Relaxed structures: amorphous Co58B22Fe20

A learned potential made each cell by melting and quenching, and DFT then relaxed it at 0 K.

A cell of the glass, with its volume free (22 B, 58 Co and 20 Fe atoms), relaxed in r2SCAN:
100
Lattice="9.9512 0 0 0 9.9512 0 0 0 9.9512" pbc="T T T"
Fe 2.377 8.6 0.011
Co 7.653 8.248 0.195
Co 6.372 4.099 0.291
Co 6.317 0.154 0.445
B 3.309 6.728 0.367
Co 0.347 0.319 0.57
B 5.342 2.283 0.564
B 4.425 3.981 0.563
B 8.319 0.157 0.853
Co 3.207 2.456 0.923
Co 0.878 4.263 0.916
B 9.512 2.362 1.071
Co 5.194 5.933 1.25
Fe 7.342 2.086 1.281
B 4.416 9.363 1.359
Co 3.058 5.063 1.547
Co 1.261 6.778 1.574
Co 2.593 0.21 1.808
Fe 7.624 5.934 1.814
B 9.677 5.5 1.859
Fe 6.037 7.999 1.889
Co 9.188 8.208 1.905
Co 1.23 2.216 2.085
B 7.14 3.924 2.155
Co 3.611 7.63 2.174
Co 4.949 1.171 2.3
B 0.731 9.561 2.389
Co 5.144 3.639 2.487
Co 9.099 3.647 2.627
Co 9.166 1.01 2.678
Co 7.181 9.794 2.758
Co 1.346 4.629 3.237
B 2.536 6.257 3.276
Fe 5.482 6.078 3.494
Co 1.586 8.116 3.529
Fe 7.133 2.301 3.636
Co 3.059 2.378 3.628
Co 9.533 6.311 3.661
Co 3.711 9.497 3.737
Co 7.491 7.47 3.846
B 0.867 2.804 3.997
Co 7.339 4.76 3.97
Co 1.301 0.666 4.055
B 5.541 8.321 4.05
Co 9.354 9.021 4.114
Fe 3.612 4.649 4.225
Co 5.793 0.45 4.541
B 7.918 0.45 4.608
Co 9.103 2.141 4.837
Fe 3.756 7.136 4.793
Co 5.214 2.703 4.856
B 1.87 3.871 5.141
Co 9.706 4.409 5.26
Fe 1.565 6.126 5.314
B 5.891 7.171 5.321
Co 3.338 0.9 5.583
Co 5.416 5.035 5.764
Co 9.586 7.467 5.787
Fe 1.774 9.024 5.798
Fe 7.616 6.093 5.897
Co 7.54 3.579 5.995
Co 7.312 8.713 5.992
Fe 4.743 8.949 5.984
Co 9.455 0.239 6.146
Fe 1.246 1.995 6.065
Co 7.22 1.269 6.376
Co 3.529 3.239 6.365
B 3.224 7.572 6.7
B 5.767 3.12 6.826
Fe 3.285 5.485 6.957
Co 4.985 1.209 7.118
Co 1.284 4.119 7.165
Co 5.325 7.07 7.346
B 9.698 8.651 7.415
Fe 9.104 2.524 7.548
Co 9.03 5.115 7.534
Co 1.405 7.482 7.548
Co 6.622 4.663 7.906
Co 8.166 7.374 7.914
Co 3.41 9.279 7.858
Co 2.752 1.742 7.992
Co 1.044 0.134 8.056
Fe 6.187 9.371 8.098
Co 8.469 0.025 8.476
B 3.323 7.188 8.477
Fe 4.737 3.043 8.615
Co 6.893 2.071 8.704
B 0.391 4.417 8.933
Fe 2.604 3.948 9.103
Co 4.42 5.477 9.061
Co 0.83 2.374 9.326
Co 1.715 6.05 9.28
Co 6.719 6.357 9.434
Fe 0.056 8.155 9.485
B 8.771 1.623 9.602
Co 4.219 0.671 9.674
Fe 4.87 8.016 9.708
B 2.148 0.842 9.785
Co 8.621 3.713 9.785
Co 9.198 6.044 9.89

A cell of the glass, with its volume free (22 B, 58 Co and 20 Fe atoms), relaxed in r2SCAN:
100
Lattice="9.9565 0 0 0 9.9565 0 0 0 9.9565" pbc="T T T"
Fe 0.143 3.784 0.03
Co 9.262 9.626 0.177
Fe 3.297 9.868 0.15
Co 6.791 0.91 0.421
Co 7.674 3.67 0.383
Fe 5.062 3.72 0.594
Co 6.496 5.825 0.644
Co 7.266 8.491 0.628
B 0.518 7.82 0.936
Fe 5.052 8.315 0.974
Co 9.043 5.753 1.104
Co 4.22 6.091 1.117
Co 9.001 1.83 1.181
Co 2.479 4.648 1.463
Fe 2.572 7.808 1.534
B 2.683 1.254 1.601
Co 4.688 1.632 1.732
Co 1.113 2.54 1.894
B 0.597 4.655 1.902
B 3.153 2.929 2.022
B 7.426 6.907 1.963
Fe 1.101 9.79 1.98
B 5.977 0.155 2.145
B 7.361 4.882 2.139
Co 9.004 8.113 2.202
Co 6.761 2.547 2.334
Fe 8.064 0.37 2.655
Co 0.909 6.449 2.693
Fe 8.991 3.668 2.812
B 4.286 7.589 2.782
Co 3.928 9.616 2.788
Co 5.769 6.134 2.945
Co 6.444 8.429 3.047
Co 4.524 3.783 3.263
Co 3.286 5.938 3.39
Co 8.412 6.06 3.492
Co 2.921 1.798 3.648
Fe 1.749 3.994 3.678
Co 0.233 1.542 3.917
Co 2.256 8.225 3.882
B 1.839 0.217 4.14
Fe 6.75 4.268 4.15
B 0.115 5.095 4.148
Fe 0.026 9.148 4.101
Fe 5.564 1.138 4.237
B 8.412 7.891 4.233
Co 7.904 2.205 4.535
B 0.063 3.414 4.74
Co 4.628 7.917 4.713
Co 7.49 9.611 4.822
Co 4.965 5.558 5.058
Co 0.262 6.872 5.097
Co 6.927 7.03 5.228
Co 3.507 0.073 5.297
B 3.86 2.109 5.445
Co 3.206 4.083 5.439
Co 8.626 4.686 5.482
B 9.153 0.561 5.573
Fe 2.625 6.661 5.601
Fe 1.748 1.982 5.842
Co 5.495 3.183 5.835
Fe 1.389 9.137 6.115
Co 5.764 9.207 6.286
Fe 9.402 2.414 6.393
B 7.453 3.298 6.401
Fe 0.986 4.626 6.383
Co 8.925 8.576 6.359
Co 7.275 1.254 6.604
B 4.659 4.828 6.867
Co 6.672 5.158 6.9
Co 4.836 1.195 7.016
Co 5.033 7.001 7.004
B 7.095 7.847 7.004
Fe 8.728 6.369 7.196
Co 3.416 8.661 7.252
Co 1.029 7.196 7.503
Co 0.01 0.298 7.722
Fe 3.534 3.235 7.712
Co 2.913 5.641 7.65
Co 2.607 0.82 7.904
Co 8.722 4.093 7.992
Co 0.99 2.65 8.068
Co 6.394 3.048 8.25
Co 7.712 9.324 8.318
B 6.479 0.95 8.378
B 0.291 5.42 8.42
B 1.79 4.362 8.738
Co 6.713 7.089 8.741
Co 8.529 1.825 8.776
Co 5.045 5.279 8.756
Co 5.299 9.167 8.753
B 7.098 5.018 8.879
Co 3.635 7.34 9.164
Co 1.459 8.743 9.227
Co 4.761 1.638 9.282
Co 9.242 7.336 9.307
B 3.28 4.855 9.556
Co 1.033 1.167 9.845
Co 2.791 2.708 9.935
Fe 1.483 6.21 9.901

A cell of the glass, with its volume free (22 B, 58 Co and 20 Fe atoms), relaxed in r2SCAN:
100
Lattice="9.9606 0 0 0 9.9606 0 0 0 9.9606" pbc="T T T"
Co 2.957 1.113 0.139
Fe 8.863 1.029 0.347
Co 1.567 5.044 0.431
Co 4.402 5.491 0.536
B 2.809 6.739 0.578
Fe 3.335 3.383 0.658
Co 9.149 6.03 0.814
Co 9.172 8.411 0.799
Co 4.864 9.495 0.885
Co 7.661 3.001 0.952
Co 0.932 0.036 1.228
Co 0.875 2.505 1.232
B 4.484 1.457 1.425
Co 6.742 0.863 1.612
Fe 6.485 6.182 1.633
Co 1.338 7.585 1.639
Co 7.043 8.497 1.698
Co 5.415 3.142 2.031
Co 4.179 7.432 2.109
Fe 0.003 4.42 2.345
Fe 3.004 9.597 2.411
Co 2.982 2.118 2.542
B 9.174 2.3 2.528
Fe 2.554 5.567 2.491
Co 8.883 0.107 2.698
Co 7.541 4.348 2.729
B 5.373 9.121 2.815
B 3.619 3.938 2.937
B 0.491 6.372 2.902
Co 8.423 6.602 3.098
B 1.06 9.16 3.063
Co 5.049 1.025 3.343
Co 5.115 5.217 3.316
Co 1.013 1.16 3.45
Co 7.252 2.08 3.523
B 7.982 8.545 3.582
Co 6.12 7.523 3.713
Co 2.285 7.479 3.863
Fe 1.618 3.51 4.044
B 3.212 0.817 4.114
B 6.996 5.747 4.124
B 4.208 6.852 4.14
B 9.121 1.579 4.174
Co 0.004 7.989 4.166
Co 9.084 3.588 4.456
Co 4.229 8.927 4.491
Co 4.143 2.952 4.565
Co 0.643 5.626 4.737
Co 3.168 5.185 4.842
Co 6.585 3.927 4.938
Fe 6.555 9.88 4.907
Co 8.992 9.794 5.147
B 2.314 1.783 5.185
B 5.88 1.996 5.165
Co 1.876 9.572 5.246
Fe 7.669 7.692 5.445
Co 0.444 1.751 5.731
Co 8.415 5.554 5.655
B 1.434 7.451 5.663
Fe 5.646 6.044 5.756
Fe 4.147 1.008 6.001
Fe 7.882 2.087 6.026
Co 3.539 7.232 6.05
Co 2.446 3.367 6.476
B 3.552 9.139 6.558
Co 5.015 3.603 6.72
B 0.376 9.82 6.748
Co 0.043 3.89 6.781
B 3.708 5.337 6.771
Co 9.677 7.738 6.782
Co 5.591 8.541 6.777
Co 1.68 5.884 6.925
Co 6.087 0.997 7.271
Co 7.307 4.363 7.287
Co 8.11 9.647 7.299
Co 2.071 0.851 7.515
Co 1.936 8.426 7.462
Fe 7.252 7.1 7.754
Fe 9.678 1.641 7.917
Co 5.354 5.722 8.02
Co 9.215 5.758 8.034
Co 3.886 2.214 8.193
B 1.061 4.786 8.421
Co 4.298 9.676 8.426
Fe 7.556 2.417 8.514
Co 3.23 4.518 8.487
Fe 3.45 6.925 8.501
Co 1.574 2.882 8.846
B 8.857 7.793 8.832
Co 0.154 9.388 8.771
Fe 0.905 6.998 9.188
Fe 5.561 3.741 9.289
Co 6.989 9.478 9.336
B 1.006 1.109 9.521
Fe 9.39 3.842 9.503
Co 7.226 5.306 9.559
Co 5.469 7.544 9.636
Co 5.566 1.498 9.675
Fe 2.588 8.775 9.89
B 7.507 7.409 9.953

A cell of the glass, with its volume free (22 B, 58 Co and 20 Fe atoms), relaxed in r2SCAN:
100
Lattice="9.9504 0 0 0 9.9504 0 0 0 9.9504" pbc="T T T"
B 1.662 7.108 0.044
Co 7.076 4.171 0.082
Co 2.865 2.516 0.287
Fe 2.912 0.14 0.444
Co 6.879 7.281 0.379
Co 9.368 3.127 0.455
Co 4.988 8.936 0.553
Co 7.243 1.947 0.663
Co 8.618 5.769 0.705
B 1.358 3.616 0.831
Fe 7.654 9.44 0.762
B 9.164 1.133 0.905
Co 0.527 9.205 0.958
Co 4.936 1.544 1.143
B 4.616 6.779 1.152
Fe 4.538 4.153 1.449
Fe 2.536 5.558 1.366
Co 0.496 6.876 1.677
Co 2.783 7.992 1.685
Co 1.007 1.692 1.87
B 8.173 4.177 1.85
Fe 6.382 5.621 2.01
B 3.097 1.474 2.133
Co 0.268 4.533 2.31
B 2.155 9.851 2.379
Fe 5.881 7.985 2.457
Co 9.078 0.097 2.623
Fe 6.485 3.198 2.641
Co 2.531 3.432 2.619
Co 6.516 0.781 2.705
Fe 8.311 7.218 2.667
Fe 8.77 2.423 2.899
Co 4.28 9.801 2.862
B 7.5 9.05 3.106
Co 4.016 6.317 3.183
B 1.99 6.837 3.192
Co 0.792 8.609 3.272
Co 4.493 2.311 3.506
B 5.238 4.737 3.524
B 1.956 5.138 3.618
Co 8.195 4.814 3.815
Co 2.286 1.143 3.984
Co 0.197 6.294 4.125
B 4.776 7.968 4.128
B 7.916 0.596 4.226
Fe 2.798 8.513 4.29
Co 0.841 3.363 4.418
Co 6.256 6.396 4.462
Fe 0.082 0.921 4.675
Co 3.586 4.334 4.691
Co 8.819 8.612 4.709
Co 6.278 9.125 4.664
B 8.302 6.631 4.891
Co 6.258 1.563 5.048
Co 6.076 3.969 5.118
Co 8.317 2.843 5.28
Co 2.18 6.377 5.408
B 0.786 8.728 5.366
Fe 4.044 0.28 5.468
B 4.547 2.612 5.478
B 1.771 0.309 5.826
Fe 2.511 2.425 5.979
Co 7.843 5.144 6.228
Fe 4.549 7.776 6.184
Co 8.1 0.468 6.261
Co 0.197 4.684 6.307
Co 7.299 7.716 6.361
Co 9.741 7.183 6.525
Co 2.332 8.484 6.685
Fe 0.05 2.099 6.839
Co 2.42 4.559 6.848
Co 5.751 5.959 6.881
Co 6.062 9.729 6.937
Fe 4.631 4.03 7.097
Fe 4.728 1.639 7.242
Co 0.128 9.589 7.204
Fe 7.016 2.48 7.365
B 3.775 6.061 7.647
Fe 2.314 0.931 7.8
Co 1.691 6.496 7.929
B 6.654 4.45 8.019
B 9.681 5.769 8.016
B 3.255 2.838 8.222
Co 8.782 3.918 8.211
Co 4.018 9.343 8.204
Co 8.011 8.84 8.342
Co 7.715 6.207 8.38
Co 5.802 7.878 8.351
Co 1.215 3.271 8.509
Co 8.505 1.167 8.697
Co 1.682 8.802 8.899
Co 6.104 0.559 9.112
B 4.102 1.293 9.138
Co 5.208 3.049 9.222
Co 3.119 4.714 9.152
Fe 5.318 5.621 9.316
Co 9.636 7.489 9.28
Co 0.714 1.146 9.429
Co 3.577 7.244 9.37
Co 0.709 5.251 9.74
